Relaxed surfaces of Ni2InO4 (Fd-3m)

Miller indices refer to the conventional cell with roughly a = 8.5 Å. A slab's termination, or an adsorbate's site, needn't be the most stable one. Unless it was free, the lattice is the bulk crystal's, which may come from another functional.

A (311) slab with O added as an adsorbate (12 In, 24 Ni and 49 O atoms, net moment 32.9 μB), relaxed in RPBE with the first 49 atoms held:
85
Lattice="10.6131 0 0 3.5377 11.7332 0 0 0 22.1783" pbc="T T F"
O 5.701 1.842 6.371
O 5.502 5.039 6.429
Ni 4.549 6.673 6.399
O 6.248 7.495 6.517
O 8.13 9.995 6.455
O 11.558 7.742 6.592
O 9.832 1.795 6.665
In 7.781 2.315 6.88
O 10.613 4.662 6.911
In 9.612 8.452 6.885
O 12.519 10.745 7.051
In 4.47 3.348 7.238
Ni 7.032 5.898 7.24
Ni 12.132 5.893 7.22
Ni 10.523 0.086 7.345
Ni 11.332 2.93 7.269
Ni 13.058 8.882 7.29
Ni 9.183 11.633 7.305
O 2.412 3.939 7.5
In 6.379 9.397 7.487
O 1.485 1.17 7.551
O 3.225 7.017 7.667
O 7.879 4.248 7.829
O 8.648 6.767 7.834
O 4.351 10.066 7.758
O 10.065 10.058 8.236
O 7.237 0.79 8.259
Ni 9.66 5.026 8.5
Ni 11.656 10.934 8.762
O 4.646 0.165 9.044
O 11.407 5.919 9.122
O 5.272 3.184 9.234
O 10.62 3.34 9.157
O 6.367 6.118 9.161
O 12.582 9.276 9.236
O 9.774 0.059 9.276
In 2.657 0.799 9.284
In 4.386 6.682 9.478
O 7.201 9.053 9.489
Ni 6.985 4.263 9.748
Ni 6.191 1.333 9.839
Ni 1.624 4.255 9.822
Ni 7.96 7.2 9.839
Ni 3.683 10.145 9.856
Ni 8.935 10.137 9.93
O 8.719 5.347 10.189
In 11.533 7.718 10.2
In 9.725 1.868 10.394
O 10.648 11.216 10.444
O 2.611 2.598 10.369
O 3.31 5.158 10.495
O 9.519 8.26 10.481
O 4.51 8.484 10.521
O 5.328 11.022 10.519
O 7.713 2.499 10.602
Ni 4.215 3.473 10.934
Ni 6.267 9.345 11.163
O 5.133 1.893 11.431
O 5.812 4.352 11.462
O 11.111 3.69 11.576
O 7.233 7.669 11.804
O 8.071 10.178 11.818
O 12.766 7.622 12.031
O 13.577 10.353 12.112
O 10.875 1.251 12.152
Ni 1.74 2.43 12.293
Ni 6.751 2.796 12.355
In 9.65 5.005 12.396
Ni 3.775 8.535 12.427
Ni 8.847 8.511 12.428
In 11.457 10.939 12.419
Ni 4.62 11.348 12.428
Ni 2.772 5.573 12.46
O 3.21 3.637 12.595
In 4.624 0.351 12.792
In 6.322 5.97 12.771
O 5.336 9.62 12.781
O 2.555 0.8 13.025
O 4.367 6.739 13.007
Ni 11.201 7.431 13.092
O 10.515 9.177 13.102
O 7.77 4.401 13.215
O 6.712 0.741 13.274
O 11.67 5.716 13.317
O 9.415 6.986 13.32

A (311) slab (12 In, 24 Ni and 48 O atoms, net moment 33.9 μB), relaxed in RPBE with the first 49 atoms held:
84
Lattice="10.6131 0 0 3.5377 11.7332 0 0 0 22.1783" pbc="T T F"
O 5.701 1.842 6.371
O 5.502 5.039 6.429
Ni 4.549 6.673 6.399
O 6.248 7.495 6.517
O 8.13 9.995 6.455
O 11.558 7.742 6.592
O 9.832 1.795 6.665
In 7.781 2.315 6.88
O 10.613 4.662 6.911
In 9.612 8.452 6.885
O 12.519 10.745 7.051
In 4.47 3.348 7.238
Ni 7.032 5.898 7.24
Ni 12.132 5.893 7.22
Ni 10.523 0.086 7.345
Ni 11.332 2.93 7.269
Ni 13.058 8.882 7.29
Ni 9.183 11.633 7.305
O 2.412 3.939 7.5
In 6.379 9.397 7.487
O 1.485 1.17 7.551
O 3.225 7.017 7.667
O 7.879 4.248 7.829
O 8.648 6.767 7.834
O 4.351 10.066 7.758
O 10.065 10.058 8.236
O 7.237 0.79 8.259
Ni 9.66 5.026 8.5
Ni 11.656 10.934 8.762
O 4.646 0.165 9.044
O 11.407 5.919 9.122
O 5.272 3.184 9.234
O 10.62 3.34 9.157
O 6.367 6.118 9.161
O 12.582 9.276 9.236
O 9.774 0.059 9.276
In 2.657 0.799 9.284
In 4.386 6.682 9.478
O 7.201 9.053 9.489
Ni 6.985 4.263 9.748
Ni 6.191 1.333 9.839
Ni 1.624 4.255 9.822
Ni 7.96 7.2 9.839
Ni 3.683 10.145 9.856
Ni 8.935 10.137 9.93
O 8.719 5.347 10.189
In 11.533 7.718 10.2
In 9.725 1.868 10.394
O 10.648 11.216 10.444
O 2.613 2.612 10.406
O 3.337 5.129 10.45
O 9.525 8.274 10.48
O 4.544 8.491 10.547
O 5.305 11.065 10.516
O 7.738 2.505 10.629
Ni 4.268 3.468 10.923
Ni 6.272 9.375 11.176
O 5.154 1.876 11.433
O 5.86 4.34 11.443
O 7.256 7.619 11.839
O 8.051 10.138 11.84
O 11.568 4.348 11.925
O 2.24 7.43 12.004
O 10.909 1.503 12.122
O 13.539 10.448 12.124
In 9.527 4.973 12.193
Ni 1.866 2.595 12.335
Ni 6.746 2.757 12.368
Ni 2.889 5.546 12.392
Ni 3.827 8.527 12.45
Ni 8.874 8.455 12.425
In 11.461 10.956 12.425
Ni 4.605 11.476 12.403
O 3.406 3.675 12.637
In 4.605 0.331 12.792
In 6.328 5.93 12.811
O 5.337 9.748 12.773
Ni 11.277 7.464 12.929
O 2.561 0.879 13.007
O 4.399 6.664 13.096
O 10.51 9.169 13.142
O 7.788 4.355 13.228
O 9.56 6.868 13.243
O 6.687 0.72 13.296

A (311) slab with Cl added as an adsorbate (1 Cl, 12 In, 24 Ni and 48 O atoms, net moment 35.1 μB), relaxed in RPBE with the first 49 atoms held:
85
Lattice="10.6131 0 0 3.5377 11.7332 0 0 0 22.1783" pbc="T T F"
O 5.701 1.842 6.371
O 5.502 5.039 6.429
Ni 4.549 6.673 6.399
O 6.248 7.495 6.517
O 8.13 9.995 6.455
O 11.558 7.742 6.592
O 9.832 1.795 6.665
In 7.781 2.315 6.88
O 10.613 4.662 6.911
In 9.612 8.452 6.885
O 12.519 10.745 7.051
In 4.47 3.348 7.238
Ni 7.032 5.898 7.24
Ni 12.132 5.893 7.22
Ni 10.523 0.086 7.345
Ni 11.332 2.93 7.269
Ni 13.058 8.882 7.29
Ni 9.183 11.633 7.305
O 2.412 3.939 7.5
In 6.379 9.397 7.487
O 1.485 1.17 7.551
O 3.225 7.017 7.667
O 7.879 4.248 7.829
O 8.648 6.767 7.834
O 4.351 10.066 7.758
O 10.065 10.058 8.236
O 7.237 0.79 8.259
Ni 9.66 5.026 8.5
Ni 11.656 10.934 8.762
O 4.646 0.165 9.044
O 11.407 5.919 9.122
O 5.272 3.184 9.234
O 10.62 3.34 9.157
O 6.367 6.118 9.161
O 12.582 9.276 9.236
O 9.774 0.059 9.276
In 2.657 0.799 9.284
In 4.386 6.682 9.478
O 7.201 9.053 9.489
Ni 6.985 4.263 9.748
Ni 6.191 1.333 9.839
Ni 1.624 4.255 9.822
Ni 7.96 7.2 9.839
Ni 3.683 10.145 9.856
Ni 8.935 10.137 9.93
O 8.719 5.347 10.189
In 11.533 7.718 10.2
In 9.725 1.868 10.394
O 10.648 11.216 10.444
O 2.602 2.61 10.387
O 3.329 5.134 10.465
O 9.54 8.278 10.469
O 4.507 8.497 10.515
O 5.305 11.051 10.514
O 7.73 2.504 10.614
Ni 4.252 3.474 10.916
Ni 6.264 9.362 11.172
O 5.142 1.88 11.412
O 5.847 4.336 11.442
O 11.545 4.269 11.845
O 7.28 7.652 11.815
O 8.063 10.157 11.846
O 12.648 7.45 12.025
O 10.899 1.479 12.12
O 13.528 10.43 12.135
In 9.559 4.991 12.211
Ni 1.853 2.566 12.32
Ni 6.74 2.77 12.365
Ni 3.744 8.509 12.404
Ni 8.916 8.491 12.405
In 11.444 10.98 12.44
Ni 4.595 11.454 12.398
Ni 2.775 5.534 12.471
O 3.379 3.64 12.613
O 5.28 9.692 12.742
In 4.615 0.352 12.797
In 6.316 5.966 12.768
O 2.557 0.866 12.998
O 4.395 6.73 12.955
O 9.65 6.91 13.087
O 7.78 4.399 13.199
O 10.475 9.267 13.193
O 6.696 0.798 13.28
Ni 11.398 7.596 13.58
Cl 1.787 5.894 14.684

A (100) slab (12 In, 24 Ni and 48 O atoms, net moment 36 μB), relaxed in r2SCAN:
84
Lattice="8.4907 0 0 0 8.4907 0 0 0 27.0761" pbc="T T F"
O 6.728 1.84 7.961
O 3.886 4.528 7.961
O 1.94 2.358 8.115
O 0.183 4.01 8.115
O 6.154 6.523 8.106
O 4.459 8.336 8.106
In 5.307 3.184 8.211
Ni 0.081 2.113 8.321
Ni 2.042 4.255 8.321
Ni 4.192 6.433 8.284
Ni 6.421 8.426 8.284
O 8.472 0.212 8.501
O 2.141 6.156 8.501
In 3.054 0.931 9.088
In 7.56 5.437 9.088
O 4.396 2.262 10.071
O 6.218 4.107 10.071
Ni 0.028 0.022 10.348
O 6.591 0.11 10.28
O 8.378 2.001 10.309
O 2.235 4.367 10.309
Ni 2.095 6.346 10.348
O 4.023 6.258 10.28
Ni 6.427 2.076 10.428
Ni 4.186 4.292 10.428
O 0.179 6.492 10.446
O 1.944 8.367 10.446
In 5.307 7.429 11.379
In 1.061 3.184 11.483
O 2.025 6.469 12.282
O 0.097 8.39 12.282
O 6.207 2.292 12.385
O 4.406 4.076 12.385
Ni 2.146 0.007 12.454
O 4.166 0.177 12.539
Ni 4.254 2.12 12.495
Ni 6.359 4.248 12.495
O 6.447 6.191 12.539
Ni 8.467 6.361 12.454
O 2.307 2.026 12.611
O 8.307 4.342 12.611
In 7.419 1.061 13.538
In 3.194 5.307 13.538
O 2.307 0.097 14.465
O 4.166 1.945 14.537
O 6.447 4.423 14.537
O 8.307 6.271 14.465
Ni 4.254 0.002 14.581
Ni 2.146 2.115 14.622
Ni 8.467 4.253 14.622
Ni 6.359 6.366 14.581
O 4.406 6.537 14.691
O 6.207 8.321 14.691
O 0.097 2.224 14.794
O 2.025 4.144 14.794
In 1.061 7.429 15.594
In 5.307 3.184 15.698
Ni 6.427 0.047 16.648
O 1.944 2.246 16.63
O 0.179 4.122 16.63
Ni 4.186 6.321 16.648
Ni 0.028 2.101 16.728
Ni 2.095 4.267 16.728
O 8.378 0.122 16.767
O 6.591 2.013 16.796
O 4.023 4.355 16.796
O 2.235 6.246 16.767
O 6.218 6.507 17.005
O 4.396 8.352 17.005
In 3.054 1.192 17.988
In 7.56 5.176 17.988
O 8.472 1.91 18.575
O 2.141 4.458 18.575
Ni 0.081 0.009 18.755
Ni 6.421 2.188 18.792
Ni 4.192 4.18 18.792
Ni 2.042 6.359 18.755
In 5.307 7.429 18.865
O 4.459 2.278 18.97
O 6.154 4.09 18.97
O 0.183 6.604 18.962
O 1.94 8.255 18.962
O 6.728 0.282 19.115
O 3.886 6.086 19.115

A (100) slab (6 In, 12 Ni and 24 O atoms, net moment 18 μB), relaxed in r2SCAN with the first 14 atoms held:
42
Lattice="6.0038 0 0 0 6.0038 0 0 0 26.1429" pbc="T T F"
O 1.501 1.682 11.415
O 1.501 4.322 11.415
Ni 0 3.002 11.543
Ni 3.002 3.002 11.543
O 4.503 1.682 11.672
O 4.503 4.322 11.672
In 1.501 0 12.605
O 3.183 3.002 13.538
O 5.823 3.002 13.538
Ni 4.503 1.501 13.666
Ni 4.503 4.503 13.666
O 3.183 0 13.794
O 5.823 0 13.794
In 1.501 3.002 14.727
O 4.503 1.172 7.366
O 4.503 4.832 7.366
Ni 0.011 0 7.539
Ni 2.991 0 7.539
O 1.501 1.219 7.625
O 1.501 4.785 7.625
In 4.503 3.002 8.278
O 0.238 0 9.511
O 2.764 0 9.511
Ni 1.501 1.502 9.481
O 0.194 3.002 9.512
O 2.808 3.002 9.512
Ni 1.501 4.502 9.481
In 4.503 0 10.565
Ni 0.089 0 15.743
Ni 2.913 0 15.743
O 4.503 1.263 15.964
O 1.501 1.353 15.957
O 1.501 4.651 15.957
O 4.503 4.741 15.964
In 4.503 3.002 17.022
In 4.503 0 17.969
Ni 1.501 1.575 17.97
Ni 1.501 4.428 17.97
O 0.221 3.002 18.147
O 2.781 3.002 18.147
O 0.384 0 18.233
O 2.618 0 18.233

A (311) slab (8 In, 16 Ni and 32 O atoms, net moment 24 μB), relaxed in r2SCAN with the first 24 atoms held:
56
Lattice="6.0038 0 0 -3.0019 9.9562 0 0 0 24.0561" pbc="T T F"
O 4.503 4.292 10.331
O -0.181 9.106 10.254
O 3.183 9.106 10.254
O 1.501 4.182 10.563
In 4.503 2.263 10.69
Ni 1.501 0.453 11.01
Ni 0 5.431 11.01
Ni 3.002 5.431 11.01
In 1.501 8.599 11.33
O -1.501 6.679 11.457
O 1.501 6.57 11.689
O 0.181 1.756 11.766
O 2.821 1.756 11.766
Ni 1.501 3.168 12.29
O 0.181 4.58 12.814
O 2.821 4.58 12.814
O -1.501 9.722 12.891
O 1.501 9.613 13.123
In -1.501 7.693 13.25
Ni 0 0.905 13.57
Ni 3.002 0.905 13.57
Ni 1.501 5.883 13.57
In 4.503 4.073 13.89
O 1.501 2.154 14.017
Ni 4.503 2.526 7.513
O -0.171 3.822 7.65
O 3.173 3.822 7.65
O 1.501 8.942 7.694
O -1.501 8.691 8.081
In 1.501 7.031 8.274
Ni -2.971 9.899 8.438
Ni -0.031 9.899 8.438
Ni -1.501 5.006 8.474
In 1.501 3.249 8.702
O 4.503 1.212 8.831
O 1.501 1.178 8.947
O -0.183 6.317 9.142
O 3.184 6.317 9.142
Ni -1.501 7.719 9.705
O 0.251 7.26 14.219
O 2.751 7.26 14.219
O 4.503 2.042 14.291
Ni 1.501 8.55 14.764
O 0.253 9.827 15.294
O 2.749 9.827 15.294
O -1.501 5.378 15.564
O 1.501 5.148 15.69
In 1.501 3.06 15.969
Ni -0.028 6.524 16.039
Ni 3.03 6.524 16.039
Ni 4.503 1.047 16.056
O 1.501 7.637 16.391
O -1.501 7.751 16.57
In -1.501 9.893 16.554
O 0.096 1.731 16.856
O 2.906 1.731 16.856

A (210) slab (12 In, 24 Ni and 48 O atoms, net moment 36 μB), relaxed in r2SCAN with the first 34 atoms held:
84
Lattice="8.4907 0 0 -4.2454 9.4929 0 0 0 25.9607" pbc="T T F"
O 4.373 8.486 10.967
Ni 4.245 3.797 11.139
O 2.251 3.969 11.082
Ni -2.123 8.544 11.139
O 6.24 3.625 11.196
O -0.128 8.601 11.311
In 1.061 2.373 11.614
O 4.117 5.638 11.916
O 6.24 1.121 12.031
O 2.251 0.777 12.146
Ni 4.245 0.949 12.088
Ni 2.123 5.696 12.088
O 0.128 5.753 12.26
In 3.184 9.018 12.563
O 4.373 2.791 12.866
Ni 6.368 2.848 13.038
Ni 0 7.594 13.038
O -1.995 7.766 12.98
O 1.995 7.422 13.095
O -0.128 2.905 13.21
In 5.307 6.17 13.512
O -0.128 9.436 13.815
O 1.995 4.918 13.93
Ni 2.123 0 13.987
O -1.995 4.575 14.044
Ni 0 4.746 13.987
O 0.128 0.057 14.159
In 3.184 3.323 14.462
O 0.128 6.588 14.764
Ni 0 1.899 14.936
O 6.496 2.07 14.879
Ni 2.123 6.645 14.936
O 1.995 1.727 14.994
O 4.117 6.702 15.108
O 4.67 2.09 7.194
O -2.298 5.877 7.331
Ni 6.443 1.272 7.528
O -0.093 1.078 7.664
Ni -0.483 5.695 7.657
In 5.178 4.095 7.781
O -0.357 7.515 8.078
O 1.934 3.023 8.268
Ni -2.248 7.594 8.349
Ni 0.119 2.794 8.417
O 6.77 2.938 8.457
O 4.426 7.783 8.495
In 3.241 1.467 8.6
O 0.184 4.629 9.043
O 6.373 0.174 9.138
O -2.122 9.302 9.174
Ni -0.002 0.002 9.251
Ni 2.146 4.699 9.271
O 4.08 4.804 9.348
In 0.958 8.047 9.622
O -0.139 1.709 10.097
O 2.191 6.48 10.149
Ni 4.219 6.662 10.138
Ni 6.345 1.894 10.208
O -2.237 6.798 10.169
O 4.311 1.967 10.346
In -1.065 5.198 10.688
In 5.23 0.49 15.419
O -0.119 3.746 15.748
Ni 6.395 3.737 15.95
Ni 4.286 8.472 15.919
O 2.2 8.41 16.045
O -2.142 8.7 15.997
O 4.405 3.882 16.081
In -0.969 7.04 16.537
O 0.174 0.807 16.731
O 2.543 5.677 16.738
Ni 4.382 5.675 16.749
Ni 2.082 0.955 16.812
O -2.29 5.475 16.84
O 3.918 0.911 16.981
In 1.043 4.348 17.339
O 4.154 7.387 17.541
Ni 4.188 2.687 17.618
O 6.121 2.589 17.675
Ni 2.273 7.226 17.729
O 2.202 2.661 17.75
O 0.484 6.39 17.897
In 6.981 0.778 17.991
O 2.094 8.615 18.868

A (331) slab (12 In, 24 Ni and 48 O atoms, net moment 36 μB), relaxed in r2SCAN with the first 31 atoms held:
84
Lattice="6.0038 0 0 3.0019 13.0851 0 0 0 26.0651" pbc="T T F"
O 1.501 1.199 11.007
O 4.503 0.95 11.066
In 1.501 6.543 11.104
Ni 7.505 12.052 11.347
In 4.503 4.476 11.591
O 7.505 10.069 11.628
O 4.503 9.82 11.687
O 2.821 3.319 11.863
O 6.185 3.319 11.863
Ni 3.002 1.377 12.321
Ni 6.004 1.377 12.321
Ni 4.503 7.92 12.321
O 6.185 12.521 12.779
O 8.825 12.521 12.779
O 1.501 5.771 13.014
O 4.503 6.02 12.955
In 4.503 11.363 13.051
Ni 1.501 3.788 13.295
In 7.505 9.297 13.538
O 4.503 1.555 13.635
O 1.501 1.805 13.576
O 3.183 8.14 13.811
O 5.823 8.14 13.811
Ni 3.002 6.198 14.269
Ni 6.004 6.198 14.269
Ni 7.505 12.741 14.269
O 2.821 4.257 14.726
O 6.185 4.257 14.726
O 7.505 10.841 14.903
In 4.503 3.099 14.999
O 4.503 10.592 14.962
O 1.29 4.473 7.399
Ni 1.123 2.509 7.764
O 0.284 0.833 8.047
O 5.604 6.671 7.961
In 7.257 7.791 8.021
O 2.888 6.644 8.106
O 3.284 0.026 8.216
Ni 2.744 4.824 8.501
Ni 5.86 4.916 8.535
Ni 7.217 11.532 8.678
O 2.734 2.939 8.859
In 4.448 1.545 9.007
O 5.812 3.156 9.044
O 7.351 9.553 8.985
O 4.406 9.245 9.187
Ni 4.347 7.278 9.329
In 4.469 12.839 9.386
O 4.306 5.247 9.606
O 1.338 4.959 9.888
O 2.793 11.563 9.87
O 5.929 11.435 10.133
Ni 2.974 9.676 10.342
Ni 1.443 3.086 10.411
Ni 5.897 9.625 10.381
O 5.86 7.743 10.714
O 3.147 7.751 10.815
Ni 4.504 8.585 15.228
In 1.6 0.999 15.43
O 4.427 6.578 15.498
O 1.49 6.307 15.69
O 6.239 12.896 15.783
O 2.99 12.908 15.917
Ni 1.318 4.459 16.233
Ni 3 11.034 16.18
Ni 6.068 10.897 16.327
O 3.008 9.201 16.441
O 1.137 2.597 16.675
O 4.168 2.155 16.804
O 5.833 8.863 16.853
In 7.586 7.828 17.09
Ni 4.304 0.277 17.241
In 4.132 5.775 17.42
O 7.666 11.484 17.472
O 5.762 4.586 17.628
O 2.523 4.505 17.654
O 4.539 10.98 17.668
Ni 2.658 2.63 17.939
Ni 4.213 9.074 17.949
Ni 5.663 2.721 17.956
O 2.676 0.79 18.384
O 3.268 7.431 18.357
In 3.988 12.762 18.382
O 5.431 0.91 18.628
